Relaxed structures from a DFT study of these cases:
- an O vacancy with added N near the interface of amorphous HfO2 on amorphous InGa3Zn2O8
- an O vacancy near the interface of amorphous HfO2 on amorphous InGa3Zn2O8

They can include metastable forms and reference structures, such as a clean host or a free molecule. Learned potentials proposed many of the starting structures, and made any amorphous part.

A periodic cell (Ga30Hf40In10NO159Zn20, charge +2, net moment 1 μB), relaxed in HSE06:
260
Lattice="11 0 0 0 11 0 0 0 25.96" pbc="T T T"
O 6.358 8.375 0.001
Ga 0.908 4.92 0.153
O 0.653 1.461 0.5
Ga 1.866 9.403 0.576
O 4.581 5.769 0.737
O 4.481 10.949 0.651
O 0.589 8.096 0.82
Zn 4.874 1.869 0.95
O 10.338 5.889 0.943
O 3.493 8.47 0.901
In 9.733 2.41 1.043
O 7.776 9.941 1.336
O 1.906 5.599 1.616
O 7.294 5.858 1.723
Zn 7.346 0.814 1.793
Zn 7.187 7.956 1.787
In 9.83 9.828 1.915
O 1.042 10.396 1.949
Zn 5.779 4.589 2.006
O 3.256 1.966 2.111
O 6.292 2.627 2.116
Ga 4.623 9.771 2.098
Ga 1.463 1.338 2.215
Zn 2.744 3.858 2.343
Ga 0.566 6.813 2.275
In 3.535 6.81 2.421
O 9.152 7.787 2.39
O 9.382 0.885 2.534
O 9.01 3.707 2.486
Ga 9.031 5.576 2.544
O 0.914 3.148 2.636
O 5.36 8.094 2.798
O 5.884 0.045 3.085
O 1.763 7.872 3.202
O 4.227 4.763 3.285
O 3.399 10.161 3.413
Zn 7.619 2.976 3.539
O 10.734 5.765 3.566
Zn 4.121 1 3.664
Ga 1.55 9.704 3.707
O 1.234 0.734 4.101
Ga 0.443 4.146 4.131
O 10.361 9.641 4.061
O 8.33 5.984 4.318
In 9.156 7.902 4.542
In 10.152 0.813 4.577
Ga 5.598 7.803 4.649
Ga 6.828 10.601 4.583
O 3.753 6.9 4.656
O 7.204 8.825 4.71
O 8.147 0.807 5.14
O 10.429 2.939 5.119
O 6.803 3.507 5.122
Ga 3.787 5.026 5.095
O 1.961 4.639 5.16
O 3.783 1.853 5.289
Ga 7.416 5.133 5.631
O 1.738 9.39 5.566
O 6.029 6.338 5.665
Ga 2.878 8.022 5.827
O 5.966 0.13 6.13
In 2.015 1.105 6.062
Zn 5.276 2.702 6.108
O 4.661 8.639 6.28
O 9.874 7.787 6.496
Zn 0.083 9.299 6.618
O 10.859 0.305 6.655
O 4.377 4.372 6.745
Ga 7.561 0.959 6.926
Ga 10.605 3.172 6.939
Zn 1.73 5.069 7.097
O 2.176 7.124 7.235
Ga 4.76 10.265 7.169
O 1.323 2.59 7.338
O 10.811 4.958 7.272
Zn 5.848 7.222 7.33
O 8.159 5.161 7.351
O 3.07 10.913 7.489
O 6.444 2.24 7.642
Ga 9.63 6.336 7.6
O 9.253 2.2 7.771
O 8.334 10.666 8.047
Ga 9.997 0.474 8.408
O 7.281 7.655 8.479
In 7.812 3.516 8.739
Ga 4.441 4.441 8.672
O 4.724 6.515 8.735
O 0.32 9.745 8.66
O 5.67 10.285 8.777
O 2.623 4.972 8.884
Ga 2.978 7.027 8.87
Ga 2.136 10.318 8.978
Zn 2.019 2.556 9.144
Ga 7.418 9.353 9.129
Zn 5.551 1.377 9.311
O 4.023 2.711 9.437
O 10.116 6.849 9.365
O 6.134 4.513 9.642
O 3.276 8.983 9.61
Ga 10.579 8.579 9.969
O 1.956 0.764 10.054
O 7.291 1.849 10.108
O 0.635 3.591 10.108
In 6.317 6.607 10.193
O 9.946 0.917 10.329
O 1.908 6.895 10.33
O 8.899 9.252 10.365
O 8.795 4.109 10.573
Ga 4.776 9.813 10.59
Ga 1.552 5.083 10.676
Ga 9.468 5.815 10.837
O 6.361 8.828 10.802
O 4.968 0.564 11.053
Zn 0.647 0.097 11.333
Ga 8.254 0.778 11.257
O 0.791 9.153 11.285
O 8.007 6.707 11.418
In 10.396 2.854 11.534
Zn 6.896 3.365 11.517
In 3.783 2.191 11.603
Ga 2.364 8.175 11.6
O 4.881 6.518 11.732
O 2.742 4.133 11.769
O 0.001 5.763 11.865
Ga 8.048 8.56 12.031
O 3.841 9.17 12.204
Ga 4.082 5.105 12.506
O 5.269 3.612 12.613
O 8.099 10.499 12.586
O 0.361 1.329 12.71
O 7.768 1.985 12.652
O 2.276 6.832 12.912
Zn 5.295 7.895 13.02
O 9.759 8.181 13.046
O 3.078 1.071 13.159
N 9.913 3.64 13.436
Hf 0.151 6.833 13.647
O 7.066 8.16 13.591
Zn 3.853 10.344 13.774
Zn 9.614 9.856 13.902
Hf 7.194 0.886 14.255
O 10.823 3.308 14.347
Hf 1.477 1.299 14.4
O 4.114 5.36 14.38
O 1.295 8.378 14.536
Zn 7.944 6.808 14.573
O 7.237 4.886 14.817
O 9.722 6.037 14.869
Hf 2.923 7.022 14.852
O 4.554 8.184 14.862
O 5.599 2.025 14.964
Hf 5.507 4.005 14.964
O 5.558 10.603 14.958
O 0.009 10.713 14.95
O 1.282 5.813 15.2
O 8.418 2.176 15.325
O 8.347 10.581 15.288
O 2.644 10.768 15.389
Hf 9.199 4.158 15.465
O 2.887 2.468 15.578
Hf 9.678 0.863 16.236
O 0.513 1.722 16.193
Hf 4.355 0.885 16.264
Hf 5.96 8.925 16.306
Hf 1.074 9.48 16.308
O 7.591 7.567 16.408
O 2.362 7.683 16.743
O 10.631 7.971 16.779
O 5.445 4.165 16.948
O 10.879 4.166 16.911
Hf 0.677 6.205 17.087
Hf 1.735 2.966 17.221
O 8.366 4.573 17.342
O 4.575 9.942 17.401
O 5.225 7.388 17.498
O 5.851 1.281 17.613
O 10.122 10.374 17.593
Hf 6.759 5.843 17.771
Hf 8.899 8.508 17.846
O 7.246 9.758 17.885
O 3.4 1.915 17.977
O 9.364 1.889 17.961
O 2.081 4.908 18.002
O 2.017 10.093 17.98
Hf 3.493 8.258 18.418
O 0.935 1.849 18.78
Hf 5.262 2.982 18.76
Hf 9.923 3.764 18.788
O 10.634 5.82 18.852
O 8.054 6.947 18.861
O 1.533 7.61 19.088
Hf 6.461 0.149 19.303
Hf 10.121 0.549 19.321
O 5.937 4.946 19.337
Hf 2.64 0.522 19.418
O 9.99 8.454 19.59
O 3.726 6.579 19.672
O 6.901 2.239 19.77
Hf 1.717 5.724 19.947
O 4.649 1.013 20.01
O 8.658 4.578 20.046
O 3.424 9.562 20.046
O 8.378 10.891 20.133
O 0.588 4.028 20.298
O 0.76 10.82 20.293
O 4.189 3.503 20.401
O 9.777 2.2 20.526
Hf 9.393 6.483 20.454
Hf 0.776 8.798 20.594
O 6.174 9.834 20.93
Hf 4.711 5.406 21.108
O 2.362 1.692 21.171
Hf 7.678 3.303 21.344
O 0.338 6.811 21.323
O 8.089 7.707 21.403
Hf 0.55 2.426 21.516
O 2.624 5.611 21.738
Hf 8.083 9.658 21.841
O 6.603 4.938 21.913
Hf 4.39 9.101 21.852
Hf 4.236 2.074 21.992
O 5.301 7.227 22.009
O 10.235 9.486 21.973
O 2.298 8.47 22.057
O 9.062 5.546 22.36
O 4.235 0.013 22.521
O 6.266 2.193 22.487
O 4.247 4.018 22.87
Hf 7.219 6.666 22.933
O 8.715 2.829 23.015
Hf 1.684 6.822 23.08
O 0.505 3.518 23.16
O 0.416 0.989 23.273
O 7.212 8.723 23.51
O 8.668 10.797 23.5
Hf 10.65 10.211 23.761
Hf 9.661 4.432 23.924
O 3.206 1.772 24.043
O 0.412 8.286 23.988
O 4.275 8.962 24.015
Hf 7.147 2.206 24.412
O 3.156 6.383 24.395
O 0.351 5.847 24.485
O 5.84 5.975 24.472
O 6.12 0.339 24.641
O 8.598 6.508 24.641
Hf 3.98 10.912 24.559
Hf 1.303 2.198 24.697
Hf 4.18 4.5 24.752
O 1.984 10.43 25.038
O 8.074 3.921 25.128
Hf 7.522 9.974 25.169
Hf 4.679 7.496 25.349
O 5.46 3.031 25.381
Hf 10.252 7.413 25.392
O 2.376 3.857 25.514
O 9.62 9.424 25.488
O 10.721 3.544 25.551
Zn 7.282 5.53 25.808
O 8.226 1.261 25.911

A periodic cell (Ga30Hf40In10NO159Zn20, charge +1), relaxed in HSE06:
260
Lattice="11 0 0 0 11 0 0 0 25.96" pbc="T T T"
Ga 0.908 4.933 0.1
O 0.668 1.476 0.497
Ga 1.848 9.44 0.576
O 4.49 10.955 0.648
O 4.574 5.78 0.736
Zn 4.901 1.869 0.945
O 10.357 5.923 0.908
O 0.443 8.242 0.891
O 3.46 8.481 0.889
In 9.768 2.419 1.048
O 7.823 9.933 1.3
O 1.893 5.619 1.569
O 7.275 5.843 1.702
Zn 7.389 0.806 1.765
Zn 7.168 7.958 1.754
In 9.857 9.776 1.906
Zn 5.768 4.579 1.986
O 1.103 10.437 1.983
O 3.269 1.972 2.108
O 6.302 2.629 2.12
Ga 4.627 9.776 2.091
Ga 1.48 1.34 2.221
Zn 2.727 3.864 2.287
Ga 0.555 6.819 2.252
In 3.534 6.803 2.409
O 9.085 7.732 2.417
O 9.413 0.867 2.512
O 9.013 3.72 2.48
Ga 9.007 5.599 2.547
O 0.91 3.141 2.631
O 5.346 8.084 2.796
O 5.903 0.044 3.049
O 1.781 7.871 3.148
O 4.199 4.745 3.268
O 3.442 10.163 3.447
Zn 7.62 2.985 3.544
O 10.732 5.764 3.544
Zn 4.137 1.017 3.672
Ga 1.603 9.697 3.711
O 10.328 9.607 4.042
O 1.245 0.726 4.139
Ga 0.414 4.137 4.117
O 8.327 5.94 4.344
In 10.148 0.772 4.559
In 9.112 7.881 4.559
Ga 6.817 10.59 4.563
O 3.73 6.858 4.658
Ga 5.574 7.78 4.656
O 7.171 8.813 4.718
O 8.132 0.799 5.112
O 10.413 2.918 5.109
O 6.799 3.479 5.145
Ga 3.739 4.978 5.081
O 1.916 4.599 5.175
O 3.76 1.913 5.272
O 1.703 9.284 5.538
Ga 7.401 5.11 5.662
O 6.017 6.316 5.672
Ga 2.86 7.953 5.856
O 5.92 0.143 6.082
In 2.005 1.174 6.083
Zn 5.256 2.712 6.142
O 4.637 8.602 6.276
O 9.828 7.739 6.511
O 10.835 0.26 6.627
Zn 0.074 9.229 6.593
O 4.308 4.366 6.759
Ga 7.527 0.974 6.896
Ga 10.534 3.154 6.931
Zn 1.704 4.999 7.126
Ga 4.742 10.249 7.131
O 10.779 4.922 7.316
O 2.149 7.049 7.255
Zn 5.754 7.161 7.349
O 1.24 2.575 7.413
O 8.141 5.121 7.381
O 3.033 10.858 7.405
Ga 9.599 6.303 7.638
O 6.404 2.214 7.674
O 9.167 2.169 7.719
O 8.264 10.621 7.974
Ga 9.945 0.412 8.309
O 7.213 7.623 8.465
O 0.339 9.603 8.58
Ga 4.379 4.404 8.704
In 7.792 3.491 8.801
O 4.633 6.469 8.763
O 5.621 10.259 8.752
O 2.531 4.888 8.947
Ga 2.893 6.99 8.924
Ga 2.11 10.248 8.901
Ga 7.362 9.33 9.102
Zn 5.54 1.359 9.33
Zn 1.852 2.545 9.278
O 10.09 6.803 9.415
O 3.979 2.679 9.453
O 6.1 4.517 9.594
O 3.23 8.919 9.583
Ga 10.54 8.574 9.95
O 2.003 0.698 9.965
O 9.985 0.725 10.141
O 7.268 1.867 10.185
In 6.292 6.582 10.182
O 8.842 9.196 10.325
O 1.815 6.832 10.388
O 0.539 3.496 10.464
Ga 4.722 9.782 10.573
O 8.737 4.118 10.687
Ga 1.543 5 10.754
O 6.309 8.803 10.787
Ga 9.427 5.805 10.891
O 4.971 0.523 11.043
Zn 0.616 0.175 11.191
Ga 8.441 0.843 11.167
O 0.741 9.188 11.247
O 7.961 6.714 11.444
In 3.822 2.172 11.598
Zn 7.036 3.381 11.606
Ga 2.267 8.183 11.614
O 4.869 6.515 11.733
O 2.821 4.123 11.799
Ga 8.004 8.585 12.009
O 10.859 5.549 12.068
O 3.782 9.148 12.18
In 10.397 3.126 12.285
Ga 4.192 5.054 12.512
O 8.058 10.582 12.49
O 0.495 1.381 12.595
O 8.336 2.119 12.614
O 5.365 3.569 12.591
O 2.117 6.863 12.93
Zn 5.274 7.911 12.99
O 9.737 8.213 13.012
O 3.185 1.052 13.177
O 7.04 8.194 13.585
Hf 0.081 6.866 13.724
Zn 9.69 9.922 13.784
Zn 3.89 10.286 13.803
Hf 7.288 0.921 14.166
Hf 1.548 1.347 14.335
O 4.075 5.399 14.358
Zn 7.801 6.734 14.529
N 10.629 2.91 14.613
O 9.562 5.856 14.629
O 1.286 8.47 14.567
O 1.024 3.276 14.778
Hf 2.876 7.095 14.829
O 4.517 8.257 14.822
O 0.085 10.792 14.771
O 5.692 2.009 14.861
O 7.079 4.872 14.956
O 5.681 10.607 14.979
Hf 5.306 3.937 15.094
O 8.505 10.748 15.169
O 8.294 2.285 15.297
O 1.202 5.946 15.267
O 2.767 10.792 15.409
O 3.323 2.642 15.605
Hf 9.07 4.174 15.634
Hf 9.857 1.111 15.993
Hf 4.44 0.92 16.21
Hf 5.984 8.931 16.299
Hf 1.071 9.675 16.281
O 0.898 1.333 16.395
O 7.618 7.59 16.366
O 2.421 7.726 16.745
O 10.639 7.986 16.716
O 10.89 4.224 16.935
Hf 1.774 3.053 16.986
O 5.4 4.193 17.049
Hf 0.776 6.33 17.193
O 8.363 4.624 17.438
O 10.179 10.444 17.41
O 5.245 7.388 17.486
O 4.654 9.951 17.485
O 5.857 1.341 17.592
O 9.451 1.997 17.797
Hf 6.753 5.87 17.808
Hf 8.943 8.549 17.781
O 7.29 9.797 17.781
O 3.345 1.937 17.955
O 2.124 4.909 18.038
O 2.022 10.081 18.021
Hf 3.523 8.296 18.415
Hf 5.214 2.988 18.779
O 8.094 6.994 18.838
O 0.857 2.056 18.854
Hf 10.109 3.764 18.851
O 10.704 5.834 18.9
O 1.563 7.585 19.048
Hf 10.125 0.607 19.136
Hf 6.452 0.147 19.216
Hf 2.626 0.594 19.372
O 5.98 4.95 19.393
O 10.051 8.498 19.517
O 6.888 2.234 19.741
O 3.774 6.631 19.702
O 4.638 1.046 19.972
Hf 1.767 5.716 19.98
O 8.396 10.891 20.01
O 8.766 4.598 20.095
O 3.371 9.597 20.062
O 0.708 10.907 20.236
O 4.162 3.542 20.42
O 0.604 4.08 20.439
O 9.742 2.198 20.459
Hf 9.431 6.524 20.451
Hf 0.828 8.863 20.523
O 6.171 9.851 20.85
Hf 4.757 5.437 21.13
O 2.381 1.669 21.174
Hf 7.687 3.309 21.266
O 0.384 6.88 21.303
O 8.098 7.746 21.372
Hf 0.538 2.337 21.454
O 2.672 5.659 21.768
Hf 4.396 9.13 21.832
Hf 8.087 9.702 21.758
O 6.659 4.971 21.924
O 10.254 9.478 21.924
Hf 4.246 2.093 21.987
O 5.318 7.26 22.013
O 2.304 8.529 22.054
O 9.121 5.669 22.421
O 4.289 0.032 22.517
O 6.274 2.215 22.468
O 8.741 2.827 22.932
O 4.283 4.037 22.877
Hf 7.241 6.721 22.935
O 0.522 3.453 23.134
Hf 1.696 6.879 23.063
O 0.437 0.967 23.244
O 7.166 8.795 23.44
O 8.661 10.83 23.425
Hf 10.633 10.21 23.704
Hf 9.729 4.381 23.829
O 3.229 1.782 24.024
O 0.457 8.323 24.013
O 4.255 8.977 24.004
Hf 7.163 2.243 24.375
O 0.341 5.862 24.44
O 3.137 6.398 24.412
O 5.829 6.008 24.467
O 6.136 0.379 24.648
Hf 4.005 10.927 24.553
Hf 1.322 2.178 24.677
O 8.519 6.701 24.689
Hf 4.19 4.521 24.751
O 8.093 3.987 25.014
Hf 7.528 9.978 25.117
O 2.01 10.483 25.055
Hf 4.66 7.515 25.336
O 5.484 3.061 25.386
Hf 10.243 7.428 25.36
O 9.595 9.445 25.4
O 10.726 3.552 25.526
O 2.382 3.854 25.5
Zn 7.301 5.549 25.778
O 8.246 1.323 25.893
O 6.322 8.429 25.949

A periodic cell (Ga30Hf40In10NO159Zn20, charge +1), relaxed in HSE06:
260
Lattice="11 0 0 0 11 0 0 0 25.96" pbc="T T T"
Ga 0.904 4.935 0.101
O 0.662 1.481 0.503
Ga 1.846 9.444 0.574
O 4.489 10.96 0.649
O 4.57 5.782 0.74
Zn 4.899 1.875 0.94
O 10.352 5.925 0.911
O 0.448 8.24 0.888
O 3.457 8.483 0.891
In 9.763 2.423 1.047
O 7.818 9.937 1.3
O 1.893 5.628 1.566
O 7.279 5.85 1.704
Zn 7.384 0.81 1.764
Zn 7.171 7.963 1.754
In 9.857 9.788 1.901
Zn 5.767 4.588 1.984
O 1.099 10.442 1.978
O 3.271 1.98 2.103
O 6.298 2.638 2.116
Ga 4.625 9.779 2.089
Ga 1.482 1.35 2.22
Zn 2.733 3.874 2.285
Ga 0.558 6.828 2.25
In 3.533 6.811 2.413
O 9.093 7.747 2.414
O 9.407 0.875 2.516
O 9.016 3.728 2.476
Ga 9.014 5.606 2.545
O 0.918 3.154 2.634
O 5.349 8.093 2.793
O 5.905 0.05 3.052
O 1.779 7.877 3.159
O 4.203 4.756 3.27
O 3.438 10.17 3.441
Zn 7.622 2.996 3.532
O 10.738 5.774 3.544
Zn 4.143 1.022 3.66
Ga 1.594 9.705 3.708
O 10.347 9.62 4.038
O 1.248 0.738 4.13
Ga 0.429 4.151 4.121
O 8.339 5.955 4.342
In 10.156 0.789 4.561
Ga 5.585 7.789 4.649
In 9.129 7.894 4.553
Ga 6.824 10.597 4.562
O 3.741 6.875 4.659
O 7.183 8.82 4.714
O 8.145 0.796 5.119
O 10.423 2.933 5.109
O 6.812 3.49 5.136
Ga 3.754 4.993 5.084
O 1.93 4.625 5.177
O 3.775 1.91 5.266
O 1.722 9.319 5.546
Ga 7.414 5.119 5.655
O 6.027 6.323 5.663
Ga 2.873 7.978 5.851
O 5.936 0.143 6.089
In 2.02 1.164 6.07
Zn 5.274 2.71 6.127
O 4.651 8.618 6.278
O 9.853 7.764 6.502
O 10.851 0.28 6.635
Zn 0.089 9.259 6.606
O 4.339 4.369 6.751
Ga 7.543 0.963 6.9
Ga 10.567 3.171 6.93
Zn 1.72 5.038 7.127
Ga 4.753 10.259 7.143
O 10.796 4.944 7.303
O 2.17 7.079 7.258
Zn 5.793 7.187 7.335
O 1.278 2.59 7.381
O 8.159 5.133 7.375
O 3.054 10.893 7.431
Ga 9.614 6.326 7.623
O 6.428 2.22 7.658
O 9.208 2.186 7.733
O 8.302 10.636 7.989
Ga 9.976 0.439 8.34
O 7.255 7.63 8.448
O 0.356 9.655 8.603
Ga 4.412 4.415 8.689
O 4.676 6.48 8.746
In 7.814 3.488 8.778
O 5.657 10.275 8.751
O 2.578 4.921 8.933
Ga 2.941 7.027 8.916
Ga 2.135 10.282 8.931
Ga 7.394 9.333 9.094
Zn 1.925 2.559 9.22
Zn 5.556 1.361 9.326
O 4.007 2.687 9.443
O 10.121 6.835 9.391
O 6.135 4.508 9.599
O 3.279 8.948 9.55
O 2.019 0.731 10.005
Ga 10.577 8.596 9.964
O 7.293 1.854 10.15
O 9.996 0.776 10.189
In 6.303 6.583 10.171
O 0.581 3.535 10.313
O 8.872 9.214 10.328
O 1.866 6.863 10.38
Ga 4.753 9.778 10.573
O 8.796 4.104 10.685
Ga 1.562 5.031 10.73
O 6.336 8.792 10.764
Ga 9.461 5.831 10.858
O 4.993 0.522 11.052
Ga 8.406 0.794 11.179
Zn 0.647 0.192 11.256
O 0.789 9.204 11.258
O 7.979 6.698 11.405
In 3.778 2.137 11.588
Zn 7.008 3.346 11.574
O 4.891 6.483 11.73
Ga 2.29 8.165 11.655
O 2.799 4.103 11.793
In 10.359 3.077 11.968
O 10.917 5.605 11.982
Ga 8.017 8.556 11.99
O 3.822 9.118 12.175
Ga 4.169 5.038 12.506
O 8.045 10.537 12.501
O 0.405 1.419 12.641
O 8.231 2.076 12.604
O 5.359 3.556 12.589
O 2.191 6.816 12.94
Zn 5.291 7.861 13.014
O 9.761 8.15 12.986
O 3.077 0.978 13.104
O 7.067 8.167 13.565
Hf 0.111 6.803 13.729
Zn 9.614 9.842 13.802
Zn 3.905 10.287 13.764
O 10.518 3.588 14.042
Hf 7.245 0.921 14.176
Hf 1.498 1.224 14.393
O 4.135 5.351 14.363
Zn 7.891 6.784 14.561
O 1.275 8.37 14.587
O 7.246 4.854 14.83
O 9.633 5.973 14.816
O 4.56 8.177 14.846
O 0.03 10.673 14.773
O 5.594 2.017 14.882
Hf 2.903 7.035 14.86
N 10.967 2.604 14.997
Hf 5.509 3.993 15
O 5.625 10.602 14.961
O 8.426 10.702 15.174
O 8.299 2.256 15.287
O 1.278 5.818 15.273
O 2.757 10.665 15.38
O 2.937 2.424 15.521
Hf 9.194 4.126 15.613
Hf 9.812 1.015 16.021
Hf 4.352 0.897 16.209
Hf 5.961 8.933 16.316
Hf 1.061 9.635 16.309
O 7.598 7.589 16.388
O 0.892 1.045 16.503
O 2.426 7.677 16.76
O 10.658 7.975 16.773
Hf 1.601 2.905 17.043
O 5.43 4.18 16.965
O 10.884 4.262 16.975
Hf 0.775 6.279 17.185
O 8.354 4.62 17.405
O 5.244 7.399 17.518
O 4.612 9.96 17.472
O 10.09 10.395 17.47
O 5.81 1.328 17.575
O 9.449 1.989 17.804
Hf 6.774 5.874 17.822
Hf 8.936 8.54 17.797
O 7.26 9.787 17.806
O 3.319 1.924 17.934
O 2.088 4.842 18.074
O 2.005 10.019 18.063
Hf 3.508 8.271 18.429
Hf 5.194 2.993 18.739
O 0.83 2.058 18.858
Hf 10.039 3.782 18.869
O 10.682 5.832 18.918
O 8.082 6.989 18.863
O 1.554 7.557 19.067
Hf 6.427 0.146 19.212
Hf 10.093 0.598 19.157
Hf 2.631 0.559 19.383
O 5.949 4.934 19.364
O 10.032 8.484 19.546
O 6.86 2.237 19.719
O 3.761 6.61 19.704
O 4.617 1.034 19.967
Hf 1.745 5.684 19.975
O 8.369 10.899 20.029
O 8.711 4.611 20.102
O 3.376 9.591 20.073
O 0.694 10.907 20.238
O 4.16 3.526 20.409
O 9.711 2.203 20.463
O 0.548 4.076 20.463
Hf 9.425 6.528 20.473
Hf 0.817 8.851 20.519
O 6.156 9.849 20.855
Hf 4.737 5.425 21.123
O 2.363 1.668 21.163
Hf 7.656 3.293 21.267
O 0.369 6.88 21.323
O 8.08 7.745 21.383
Hf 0.516 2.33 21.46
O 2.655 5.641 21.769
Hf 4.392 9.123 21.842
Hf 8.068 9.7 21.765
O 6.641 4.964 21.918
O 10.239 9.48 21.928
Hf 4.23 2.089 21.98
O 5.302 7.248 22.016
O 2.298 8.524 22.055
O 9.105 5.667 22.431
O 4.277 0.031 22.518
O 6.259 2.205 22.465
O 8.724 2.825 22.932
O 4.27 4.028 22.872
Hf 7.222 6.715 22.937
O 0.513 3.444 23.139
Hf 1.688 6.875 23.058
O 0.424 0.965 23.247
O 7.14 8.794 23.442
O 8.647 10.826 23.433
Hf 10.623 10.207 23.705
Hf 9.721 4.376 23.828
O 3.22 1.784 24.021
O 0.45 8.323 24.016
O 4.245 8.978 24.011
Hf 7.156 2.241 24.377
O 0.332 5.86 24.44
O 3.133 6.393 24.411
O 5.821 6.002 24.471
O 6.13 0.379 24.65
Hf 3.999 10.93 24.553
Hf 1.315 2.175 24.679
Hf 4.181 4.519 24.744
O 8.507 6.713 24.693
O 8.087 3.988 25.014
Hf 7.518 9.974 25.118
O 2.006 10.492 25.057
Hf 4.652 7.512 25.339
O 5.478 3.061 25.38
Hf 10.237 7.428 25.362
O 9.589 9.447 25.406
O 10.72 3.554 25.528
O 2.376 3.853 25.501
Zn 7.3 5.553 25.781
O 8.24 1.329 25.895
O 6.314 8.428 25.954
